Relaxed structures from a DFT study of the asymmetric 35.4° grain boundary (1 -4 1)/(-11 -4 5) (Σ27) in L12 Al3Sc

They can include metastable forms and reference structures, such as a clean host or a free molecule. Learned potentials proposed many of the starting structures, and made any amorphous part.

A form of the boundary (288 Al and 96 Sc atoms), relaxed in r2SCAN:
384
Lattice="13.5538 0 0.0126 -6.1608 15.6828 -0.0138 -2.4502 -2.954 31.7899" pbc="T T T"
Al 8.022 2.624 0.013
Al 9.249 5.248 0.011
Al -3.08 7.841 0
Sc -0.61 1.896 0.509
Al 0.624 4.496 0.502
Sc 1.856 7.116 0.474
Al 3.077 9.727 0.474
Sc 4.302 12.34 0.475
Al 5.539 14.972 0.486
Al 4.317 1.148 0.957
Al 5.564 3.775 0.968
Al 6.785 6.395 0.966
Al 8.011 9.003 0.96
Al -4.321 11.602 0.952
Al -3.085 14.226 0.95
Sc 0.603 10.895 1.444
Al 1.847 13.507 1.443
Sc 9.236 0.465 1.478
Al 10.484 3.065 1.479
Sc -1.858 5.66 1.47
Al -0.62 8.271 1.482
Al 1.866 2.281 1.927
Al 3.108 4.954 1.947
Al 5.54 10.157 1.91
Al 6.773 12.783 1.895
Al -5.524 15.383 1.918
Al 4.304 7.552 1.953
Al 6.785 1.611 2.428
Sc 8.03 4.23 2.415
Sc -3.097 9.453 2.413
Al -1.861 12.032 2.392
Sc -0.601 14.659 2.379
Al 9.233 6.833 2.47
Al 11.721 0.892 2.911
Al 0.631 6.045 2.855
Al 1.891 8.752 2.869
Al 3.064 11.321 2.899
Al 4.28 13.963 2.87
Al -0.621 3.471 2.96
Sc 4.348 2.78 3.349
Al 3.095 0.12 3.385
Al 5.559 5.376 3.435
Sc 6.759 7.986 3.36
Al 7.993 10.568 3.415
Sc -4.351 13.136 3.36
Al 9.269 2.107 3.926
Al -1.938 7.251 3.89
Al -0.672 9.942 3.874
Al 0.633 12.491 3.875
Al 1.808 15.134 3.876
Al 10.478 4.671 3.971
Al 1.862 3.862 4.188
Sc 5.544 11.79 4.229
Al 6.757 14.387 4.239
Sc 0.653 1.246 4.404
Sc 3.063 6.583 4.431
Al 4.336 9.191 4.389
Al -1.838 13.606 4.651
Al 5.525 0.613 4.777
Al 6.857 3.215 4.852
Al 7.971 5.831 4.892
Al 0.503 7.742 4.889
Al 9.199 8.502 4.908
Al -3.162 11.01 5.091
Sc 10.431 -0.072 5.257
Al 3.061 12.937 5.259
Sc -0.507 5.073 5.378
Sc 1.827 10.298 5.4
Al 11.729 2.522 5.472
Al 3.233 1.93 5.846
Al 5.566 6.956 5.803
Al -4.404 14.518 5.758
Al 6.741 9.524 5.861
Al 4.756 4.319 6.024
Al 7.942 11.973 6.117
Al 7.88 1.056 6.219
Al -0.614 11.501 6.22
Sc -1.629 8.732 6.348
Sc 0.546 14.12 6.338
Al 10.064 6.517 6.419
Sc 9.289 3.666 6.514
Al 2.303 4.897 6.485
Al 5.591 13.528 6.484
Al 4.571 11.047 6.733
Al -0.711 0.382 6.891
Al 0.886 2.729 6.896
Al 3.594 8.686 7.037
Al -2.268 13.548 7.144
Al 1.185 7.414 7.336
Al 5.072 0.808 7.53
Al 3.103 14.257 7.613
Al 6.693 3.04 7.706
Al -1.306 6.095 7.81
Sc 8.76 9.351 7.894
Sc 2.161 0.286 8.022
Al -2.473 10.911 7.975
Al 10.228 1.307 8.125
Al 6.351 7.791 8.157
Sc 3.792 6.306 8.309
Al 2.405 11.22 8.36
Al -6.143 13.968 8.37
Sc 3.785 3.24 8.623
Sc -1.365 3.295 8.59
Al 0.061 9.811 8.576
Al 1.117 4.865 8.689
Al 4.939 12.668 8.798
Al 8.704 6.548 8.914
Sc 7.529 0.42 9.011
Al -2.448 8.223 9.029
Al 6.254 5.196 9.2
Al -1.084 14.454 9.252
Al 7.403 11.455 9.446
Sc -3.699 12.984 9.423
Sc 4.929 9.937 9.571
Al -1.111 0.58 9.689
Al 1.239 2.281 9.719
Al 2.472 8.495 9.686
Al 1.347 13.331 9.889
Al 9.982 -0.781 10.044
Sc -0.01 7.085 10.035
Sc 8.68 3.831 10.052
Al -2.485 5.472 10.156
Al -1.158 11.852 10.217
Al -3.708 10.345 10.443
Al 6.166 2.466 10.453
Al 7.426 8.817 10.507
Sc 3.72 0.95 10.651
Al 4.961 7.31 10.707
Al 1.267 -0.516 10.778
Al 2.488 5.808 10.872
Sc 6.212 13.655 11.046
Al -0.043 4.344 11.111
Sc 1.286 10.673 11.133
Al 3.725 12.144 11.118
Al 11.104 2.801 11.216
Al 8.646 1.329 11.43
Al -1.22 9.227 11.386
Sc -3.687 7.683 11.537
Al 6.218 -0.17 11.555
Al 7.433 6.122 11.601
Sc 4.943 4.652 11.812
Al -2.422 13.999 11.757
Al -4.906 12.491 11.918
Al 2.482 3.191 11.981
Al 6.196 10.966 12.031
Sc -0.004 1.671 12.227
Al 3.721 9.486 12.162
Al 11.124 0.166 12.414
Al 1.254 8.03 12.355
Al -1.237 6.516 12.542
Sc 2.491 14.337 12.518
Al 9.843 4.989 12.64
Al 0.034 12.838 12.638
Al 7.413 3.504 12.789
Sc -2.448 11.348 12.853
Al 4.956 2.013 13.007
Al -4.911 9.833 13.001
Sc 6.196 8.317 13.125
Al 2.474 0.512 13.179
Al 3.73 6.834 13.299
Al 0.027 -0.989 13.369
Sc 1.251 5.358 13.478
Al 4.945 13.166 13.514
Al -1.234 3.861 13.64
Al 2.469 11.669 13.626
Sc 9.878 2.345 13.807
Al 0.023 10.194 13.792
Al 7.413 0.849 13.962
Al -2.434 8.687 13.964
Sc 4.958 -0.656 14.128
Al 8.646 7.167 14.102
Al 6.193 5.663 14.241
Al -3.666 13.521 14.314
Al 3.725 4.186 14.433
Sc -6.136 12.011 14.453
Al 1.258 2.699 14.608
Al 4.954 10.498 14.591
Al -1.213 1.195 14.795
Sc 2.486 9.013 14.768
Al 9.877 -0.321 14.936
Al 0.019 7.526 14.946
Sc -2.454 6.032 15.11
Al 1.251 13.852 15.082
Al 8.644 4.514 15.24
Al -1.203 12.356 15.248
Sc 6.182 3.021 15.408
Al -3.67 10.856 15.422
Al 3.725 1.527 15.58
Al 7.416 9.342 15.568
Sc 1.259 0.035 15.748
Al 4.956 7.841 15.718
Al 2.486 6.356 15.895
Al -7.371 14.198 15.881
Sc 3.684 12.694 16.041
Al -0.013 4.888 16.071
Al -2.473 3.387 16.221
Al 1.218 11.202 16.208
Al 8.613 1.872 16.367
Sc -1.239 9.708 16.38
Al 6.145 0.373 16.541
Al -3.701 8.215 16.549
Al 3.692 -1.123 16.706
Sc 7.397 6.697 16.679
Al 4.924 5.203 16.842
Al -4.934 13.05 16.852
Sc 2.456 3.716 17.021
Al 6.156 11.534 16.994
Al -0.011 2.231 17.198
Al 3.685 10.03 17.18
Sc 11.079 0.718 17.336
Al 1.218 8.543 17.356
Al 8.609 -0.792 17.474
Al -1.251 7.066 17.547
Al -3.704 5.561 17.686
Sc -0.015 13.384 17.661
Al 7.377 4.042 17.824
Al -2.47 11.88 17.827
Al 4.919 2.535 17.996
Sc -4.935 10.384 17.982
Al 6.177 8.868 18.148
Al 2.473 1.06 18.163
Al -0.002 -0.437 18.274
Sc 3.692 7.371 18.31
Al 4.916 13.717 18.42
Al 1.213 5.894 18.49
Al 2.469 12.217 18.609
Sc -1.253 4.412 18.664
Al 9.854 2.896 18.788
Al -0.013 10.716 18.782
Sc 7.391 1.381 18.936
Al -2.47 9.225 19
Al -4.9 7.74 19.148
Al 4.909 -0.109 19.151
Al 6.18 6.213 19.246
Sc 2.452 -1.608 19.27
Al 3.689 4.699 19.434
Al -6.181 12.563 19.375
Al 1.222 3.243 19.627
Sc 4.946 11.058 19.562
Al -1.253 1.763 19.758
Al 2.461 9.538 19.807
Al 9.849 0.238 19.87
Al 7.365 -1.271 20.032
Sc 0 8.077 19.976
Al -2.491 6.607 20.187
Al -1.275 12.899 20.234
Sc 8.629 5.046 20.251
Al 6.163 3.502 20.403
Al -3.703 11.4 20.359
Al -6.162 9.928 20.572
Sc -1.269 -0.926 20.742
Al 1.217 0.584 20.671
Sc 3.657 2.056 20.655
Al 4.986 8.385 20.678
Al 2.454 6.92 20.916
Al 3.676 13.245 21.011
Al -0.019 5.418 21.081
Sc 1.222 11.779 21.137
Al 8.651 2.383 21.345
Al -2.483 3.912 21.281
Al -1.223 10.262 21.336
Al 6.101 0.877 21.572
Al 7.428 7.257 21.632
Sc -3.738 8.898 21.737
Al -5.039 13.51 21.744
Sc 4.952 5.644 21.754
Al 3.596 -0.603 21.9
Al 2.471 4.234 22.103
Al 3.704 10.448 22.069
Al 6.054 12.148 22.1
Sc 0.014 2.792 22.217
Al -2.46 1.274 22.343
Sc 8.641 -0.255 22.366
Al 6.027 -1.725 22.537
Al -1.311 7.533 22.589
Al 7.391 4.506 22.76
Sc -2.586 12.309 22.778
Al -3.761 6.181 22.874
Al 0.004 0.061 22.99
Al 3.825 7.864 23.1
Al 4.882 2.918 23.213
Sc 6.308 9.434 23.199
Sc 1.158 9.489 23.166
Al 11.086 -1.239 23.418
Al 2.538 1.509 23.429
Sc 1.151 6.423 23.48
Al -1.409 4.938 23.632
Al -5.285 11.422 23.664
Al 7.415 1.818 23.814
Sc 2.782 12.443 23.767
Sc -3.817 3.378 23.895
Al 6.249 6.634 23.978
Al -1.75 9.689 24.083
Al 1.84 -1.528 24.176
Al -0.129 11.92 24.259
Al 3.758 5.315 24.452
Al 7.211 -0.819 24.645
Al 1.348 4.043 24.752
Al 4.057 10 24.893
Al 5.654 12.347 24.898
Al 0.372 1.682 25.055
Al -0.649 -0.799 25.304
Al 2.64 7.832 25.303
Sc -4.346 9.063 25.274
Sc 6.572 3.997 25.441
Al -5.121 6.212 25.37
Sc 4.397 -1.391 25.451
Al 5.556 1.228 25.569
Al -2.937 11.673 25.57
Al -2.999 0.756 25.671
Al 0.187 8.41 25.765
Al -1.798 3.205 25.927
Al 1.71 10.799 25.943
Al 9.347 -1.789 26.03
Al -0.623 5.772 25.986
Al -6.786 10.207 26.316
Sc 3.115 2.431 26.389
Sc 5.45 7.656 26.41
Al 1.882 -0.208 26.53
Sc -5.488 12.801 26.532
Al 8.105 1.719 26.698
Al -4.257 4.227 26.88
Al 4.439 4.987 26.9
Al -3.028 6.898 26.896
Al -1.914 9.514 26.937
Al -0.583 12.116 27.012
Al 6.78 -0.877 27.138
Al 0.607 3.538 27.399
Sc 1.88 6.146 27.357
Sc 4.289 11.483 27.384
Al -1.814 -1.658 27.549
Sc -0.601 0.939 27.559
Al 3.081 8.867 27.601
Al -5.535 8.058 27.818
Al 3.135 -2.406 27.912
Al 4.31 0.238 27.913
Al 5.614 2.787 27.914
Al 6.881 5.478 27.899
Al -4.326 10.622 27.862
Sc 9.294 -0.407 28.428
Al -3.05 2.161 28.374
Sc -1.816 4.743 28.429
Al -0.616 7.352 28.354
Sc 0.594 9.949 28.44
Al 1.847 12.609 28.404
Al 5.564 9.258 28.828
Al 0.663 -1.234 28.918
Al 1.879 1.408 28.889
Al 3.052 3.977 28.92
Al 4.312 6.684 28.934
Al -6.778 11.837 28.878
Al -4.29 5.895 29.318
Sc 5.544 -1.93 29.409
Al 6.804 0.697 29.397
Sc 8.04 3.276 29.376
Sc -3.087 8.499 29.374
Al -1.842 11.118 29.361
Al 0.639 5.177 29.836
Al 1.835 7.775 29.842
Al 10.467 -2.654 29.871
Al -1.83 -0.054 29.894
Al -0.597 2.572 29.878
Al 3.077 10.448 29.861
Al 3.096 -0.778 30.346
Sc 4.34 1.833 30.345
Al 5.562 4.458 30.307
Sc 6.801 7.069 30.319
Al -5.541 9.664 30.31
Sc -4.294 12.264 30.311
Al 8.027 -1.497 30.838
Al 9.264 1.127 30.837
Al -3.068 3.726 30.829
Al -1.842 6.334 30.822
Al -0.621 8.954 30.82
Al 0.626 11.581 30.832
Al -0.596 -2.243 31.303
Sc 0.641 0.388 31.314
Al 1.865 3.002 31.315
Sc 3.086 5.613 31.314
Al 4.319 8.232 31.287
Sc 5.553 10.832 31.28
Al 4.327 -2.954 31.79
Al -4.306 7.481 31.778
Al -3.079 10.105 31.776

A form of the boundary (294 Al and 98 Sc atoms), relaxed in r2SCAN:
392
Lattice="13.5538 0 0.0052 -6.1608 15.6828 -0.0163 -6.3215 0.7766 32.3949" pbc="T T T"
Al 6.777 0 0.005
Al 8.014 2.617 0.001
Al 9.242 5.219 0.001
Al -1.849 10.463 -0.012
Al -0.621 13.066 -0.012
Sc -0.606 1.881 0.455
Al 0.621 4.496 0.452
Sc 1.858 7.116 0.46
Al 3.084 9.728 0.462
Sc 4.312 12.34 0.468
Al 5.541 14.959 0.452
Al 4.314 1.161 0.954
Al 5.546 3.787 0.967
Al 6.772 6.393 0.976
Al 7.999 9.009 0.961
Al -4.314 11.618 0.95
Al -3.079 14.224 0.956
Sc 9.246 0.426 1.437
Al 10.475 3.051 1.435
Sc -1.842 5.666 1.436
Al -0.61 8.273 1.414
Sc 0.626 10.89 1.398
Al 1.855 13.502 1.41
Al 1.848 2.321 1.93
Al 3.085 4.947 1.938
Al 4.314 7.547 1.944
Al 5.525 10.152 1.931
Al 6.778 12.778 1.932
Al -5.552 15.386 1.952
Al 6.777 1.595 2.396
Sc 7.998 4.233 2.439
Al 9.236 6.837 2.415
Sc -3.102 9.441 2.379
Al -1.845 12.044 2.42
Sc -0.618 14.666 2.401
Al 0.644 6.061 2.844
Al 11.737 0.881 2.862
Al -0.596 3.474 2.873
Al 1.885 8.733 2.882
Al 3.074 11.315 2.903
Al 4.337 13.928 2.87
Sc 4.326 2.774 3.342
Al 3.078 0.135 3.371
Al 5.535 5.39 3.43
Sc 6.775 7.993 3.38
Al 7.994 10.592 3.408
Sc -4.321 13.204 3.366
Al 9.223 2.053 3.826
Al 10.47 4.674 3.83
Al -1.887 7.266 3.839
Al -0.614 9.833 3.752
Al 0.671 12.503 3.777
Al 1.853 15.104 3.835
Sc 5.535 11.732 4.307
Sc 0.621 1.292 4.402
Al 1.863 3.936 4.393
Sc 3.091 6.568 4.391
Al 4.307 9.139 4.406
Al 6.802 14.368 4.458
Al 5.559 0.576 4.824
Al 6.735 3.199 4.849
Al -3.171 10.997 4.81
Al -1.895 13.716 4.837
Al 8.011 5.892 4.879
Al 9.248 8.442 4.872
Al 0.545 7.672 5.004
Al -1.849 2.497 5.236
Sc -0.639 5.076 5.231
Sc 4.339 15.579 5.176
Al 3.133 12.923 5.315
Sc 1.788 10.32 5.42
Al 3.16 1.765 5.62
Al 4.304 4.413 5.836
Al 6.761 9.59 5.834
Al -0.736 11.509 5.793
Al 5.612 7.01 5.901
Al -5.595 12.309 5.872
Al -4.254 14.77 5.939
Sc 9.206 3.742 6.168
Sc 0.635 14.023 6.218
Al 7.982 0.984 6.277
Al -3.038 6.325 6.336
Sc -1.718 8.859 6.276
Al 0.412 2.899 6.835
Al 4.295 10.632 6.772
Al 5.471 13.206 6.802
Al 1.846 5.466 6.877
Al 6.694 4.775 7.184
Sc 5.427 2.153 7.328
Sc -2.871 12.4 7.291
Al -1.732 15.138 7.325
Al 10.5 1.685 7.433
Al 1.186 8.339 7.358
Sc -6.692 15.715 7.398
Sc 8.171 7.496 7.451
Al 3.652 7.729 7.547
Al -4.888 10.382 7.479
Al -0.518 6.424 7.736
Al 3.41 14.775 7.65
Al -2.007 4.21 7.858
Al 2.473 1.36 7.979
Al 2.294 12.413 7.976
Al -0.093 11.043 8.23
Al 8.066 2.454 8.499
Al -2.707 9.697 8.707
Al 3.701 4.995 8.8
Al 5.793 6.681 8.792
Al -3.893 14.545 8.84
Sc -6.163 12.909 8.921
Sc 0.968 15.237 9.11
Al 1.236 3.76 9.164
Sc 2.445 9.945 9.25
Al 4.97 11.426 9.16
Al -1.253 2.137 9.368
Al 8.712 5.196 9.388
Sc -2.643 6.938 9.52
Al -0.169 8.472 9.526
Al -1.301 13.39 9.596
Al 9.827 0.727 9.733
Al 7.354 10.206 9.926
Al -3.761 11.866 9.95
Sc 6.14 4.008 9.986
Al 3.686 2.508 10.061
Al 4.911 8.831 10.15
Al 2.384 7.275 10.282
Sc 1.156 0.996 10.352
Al -7.441 15.175 10.363
Al -0.077 5.835 10.494
Sc 3.618 13.658 10.496
Al 1.121 12.234 10.555
Al -2.505 4.275 10.659
Sc -1.323 10.699 10.915
Al 8.626 2.867 11.029
Al 6.051 1.38 11.07
Sc 7.337 7.556 11.096
Al -3.801 9.132 11.078
Al -2.487 15.533 11.097
Al 4.839 6.163 11.361
Al -5.014 14.018 11.386
Al 6.089 12.513 11.478
Sc 2.396 4.705 11.554
Al 3.617 11.007 11.64
Al -0.055 3.201 11.713
Al 1.168 9.523 11.816
Sc -2.481 1.7 12.001
Al -1.341 7.998 12.005
Al 2.354 15.86 11.996
Al -3.765 6.484 12.144
Sc -0.078 14.362 12.11
Al -2.548 12.888 12.293
Al 7.324 5.02 12.354
Al 4.854 3.527 12.509
Sc -5.01 11.359 12.467
Al 6.096 9.824 12.569
Al 2.42 2.029 12.667
Al -0.063 0.497 12.844
Sc 3.616 8.354 12.789
Al 1.147 6.876 12.934
Al 4.849 14.678 12.954
Sc -1.3 5.357 13.13
Al 2.384 13.191 13.08
Al -0.079 11.71 13.258
Al -3.747 3.873 13.357
Al -2.557 10.189 13.447
Sc 7.319 2.382 13.505
Al 4.855 0.86 13.604
Al -5.021 8.678 13.587
Al 6.087 7.193 13.749
Sc -3.768 15.041 13.781
Al -6.24 13.524 13.934
Al 3.615 5.71 13.954
Sc 4.853 12.013 14.05
Al 1.163 4.218 14.123
Al 2.39 10.532 14.235
Al -1.287 2.718 14.32
Sc -0.078 9.043 14.399
Al 9.782 1.202 14.456
Al -2.546 7.539 14.57
Al 1.154 15.377 14.556
Al -1.305 13.884 14.719
Sc -5 6.044 14.756
Al 6.085 4.55 14.922
Al -3.769 12.371 14.888
Al -6.239 10.863 15.035
Sc 3.625 3.041 15.075
Al 1.166 1.541 15.244
Al 4.856 9.365 15.198
Al 2.386 7.877 15.381
Sc -7.466 15.719 15.39
Al -0.067 6.385 15.548
Al 3.62 14.201 15.509
Al -2.535 4.888 15.74
Sc 1.15 12.707 15.672
Al 8.555 3.393 15.904
Al -1.309 11.21 15.853
Al 6.082 1.878 16.034
Sc -3.773 9.71 16.02
Al -6.235 8.215 16.183
Al -2.538 16.057 16.188
Al -5.011 14.581 16.349
Sc 4.844 6.749 16.364
Al 2.38 5.249 16.53
Al -7.484 13.066 16.48
Al 3.606 11.571 16.644
Sc -0.079 3.752 16.712
Al 1.139 10.074 16.836
Al -2.549 2.259 16.874
Sc 8.537 0.74 16.994
Al -1.315 8.583 17.003
Al -0.094 14.918 17.139
Al -3.785 7.094 17.186
Al 7.31 5.597 17.348
Sc -2.553 13.419 17.309
Al 4.841 4.088 17.496
Al -5.013 11.909 17.461
Sc 6.071 10.415 17.628
Al 2.377 2.575 17.665
Al -0.082 1.082 17.828
Al 3.618 8.921 17.814
Al -8.711 15.257 17.927
Sc 1.149 7.416 17.985
Al -1.319 5.927 18.149
Al 2.359 13.742 18.064
Sc -3.782 4.446 18.334
Al -0.092 12.241 18.261
Al 7.311 2.936 18.45
Al -2.543 10.749 18.43
Sc 4.839 1.418 18.603
Al -5.015 9.267 18.635
Al 6.093 7.781 18.797
Al -3.784 15.599 18.78
Al 3.628 6.27 18.937
Sc -6.248 14.077 18.879
Al 4.818 12.587 19.027
Al 1.15 4.749 19.126
Al -1.313 3.268 19.303
Sc 2.372 11.102 19.254
Al -3.777 1.781 19.429
Al -0.076 9.584 19.45
Al 1.134 15.962 19.539
Sc -2.545 8.105 19.595
Al -1.349 14.431 19.717
Al -5.025 6.636 19.815
Sc 6.082 5.1 19.916
Al -3.783 12.932 19.875
Al -6.253 11.439 20.03
Al 3.619 3.571 20.091
Al 4.836 9.976 20.24
Sc 1.149 2.097 20.274
Al -1.283 0.599 20.388
Al 2.412 8.461 20.379
Sc 3.553 14.759 20.383
Al -0.097 6.936 20.568
Al -2.545 5.452 20.743
Al 1.126 13.258 20.671
Sc -1.325 11.754 20.83
Al -5.018 3.946 20.906
Al 6.085 2.442 20.998
Al -3.767 10.297 21.023
Al 3.558 0.926 21.286
Al 4.873 7.327 21.306
Sc -6.265 8.903 21.288
Al -4.979 15.08 21.314
Al -7.555 13.592 21.354
Sc 2.395 5.76 21.469
Al 3.576 12.185 21.724
Al -0.049 4.225 21.829
Sc -2.546 2.801 21.888
Al 1.148 10.625 21.89
Al 8.513 1.285 22.021
Sc -0.085 15.463 22.032
Al -1.312 9.184 22.102
Al -3.839 7.629 22.234
Al -2.615 13.951 22.322
Al 4.832 4.593 22.434
Sc -5.069 12.451 22.397
Al -6.283 6.253 22.457
Al -8.756 15.732 22.651
Al 2.373 3.069 22.788
Al 1.241 7.987 22.857
Sc 3.714 9.521 22.863
Al -7.64 11.264 22.995
Al 2.324 14.323 23.016
Sc -1.374 6.514 23.134
Al -3.898 5.033 23.224
Al -0.165 12.699 23.22
Sc 0.104 1.222 23.274
Al 4.964 1.914 23.544
Sc 7.235 3.55 23.463
Al -4.722 9.778 23.592
Al -2.629 11.465 23.583
Al 3.779 6.763 23.676
Al -6.994 14.005 23.885
Al 1.164 5.417 24.154
Al -1.222 4.046 24.408
Al -1.401 15.1 24.405
Al 3.078 12.25 24.526
Al 1.589 10.035 24.648
Al -2.339 1.685 24.733
Al -2.581 8.731 24.837
Al 5.96 6.077 24.905
Sc -7.1 8.963 24.933
Sc 7.763 0.744 24.986
Al -0.114 8.12 25.026
Al -9.429 14.775 24.951
Al 2.804 1.321 25.059
Sc 3.942 4.059 25.093
Sc -4.355 14.306 25.056
Al -5.623 11.685 25.2
Al -0.774 10.993 25.507
Al 0.66 13.561 25.549
Al -4.399 3.253 25.582
Al -3.223 5.827 25.612
Al 4.109 10.134 26.048
Sc 2.79 7.6 26.108
Al -6.911 15.475 26.107
Sc 0.436 2.437 26.166
Sc -8.135 12.718 26.216
Al 5.326 1.69 26.445
Al 6.666 4.151 26.512
Al -5.689 6.87 26.549
Al -4.54 9.449 26.483
Al -3.232 12.047 26.548
Al 1.808 4.95 26.591
Al -2.088 14.694 26.763
Sc -0.717 6.139 26.964
Al -2.061 3.536 27.068
Al 2.921 13.962 27.148
Sc -3.268 0.881 27.207
Sc 1.71 11.384 27.153
Al 0.526 8.787 27.38
Al 2.967 2.744 27.547
Al -8.176 8.018 27.511
Al -6.94 10.568 27.505
Al -5.664 13.261 27.535
Al 4.242 5.462 27.574
Al -4.488 15.883 27.56
Al -5.73 2.091 27.926
Al -3.236 7.32 27.978
Sc -2.02 9.891 27.992
Al -0.791 12.524 27.99
Sc 0.45 15.168 27.982
Sc -4.464 4.727 28.077
Al -0.782 1.355 28.549
Al 2.958 9.193 28.545
Al 0.4 3.956 28.607
Al 1.685 6.626 28.632
Al -9.399 11.785 28.554
Al -8.151 14.406 28.558
Sc 5.392 3.255 29.018
Al -6.922 5.867 28.976
Sc -5.703 8.466 29.004
Al -4.463 11.069 28.954
Sc -3.254 13.685 29.042
Al -2.007 16.324 29.013
Al -3.266 2.531 29.514
Al -2.003 5.144 29.481
Al -0.814 7.726 29.502
Al 0.428 10.398 29.54
Al 1.667 12.985 29.511
Al -10.665 15.578 29.522
Sc -6.926 12.226 29.945
Sc 1.69 1.794 29.983
Al 2.917 4.415 29.964
Sc 4.174 7.018 30.004
Al -8.164 9.622 29.969
Al -5.706 14.864 29.987
Al 6.623 1.074 30.432
Al -3.242 8.912 30.44
Al -2.014 11.512 30.446
Al -5.706 3.681 30.451
Al -4.454 6.308 30.453
Al -0.776 14.139 30.454
Sc 2.913 10.794 30.947
Al -9.404 13.408 30.948
Sc -8.174 16.033 30.947
Al -0.783 2.958 30.974
Sc 0.446 5.569 30.986
Al 1.681 8.187 30.97
Al 4.151 2.235 31.428
Al 5.386 4.841 31.433
Al -6.928 7.45 31.423
Al -5.7 10.066 31.408
Al -4.475 12.672 31.417
Al -3.243 15.298 31.43
Al -4.47 1.501 31.932
Sc -3.241 4.12 31.916
Al -2.013 6.731 31.922
Sc -0.786 9.344 31.924
Al 0.45 11.964 31.932
Sc 1.677 14.578 31.929
Al 4.152 8.618 32.384
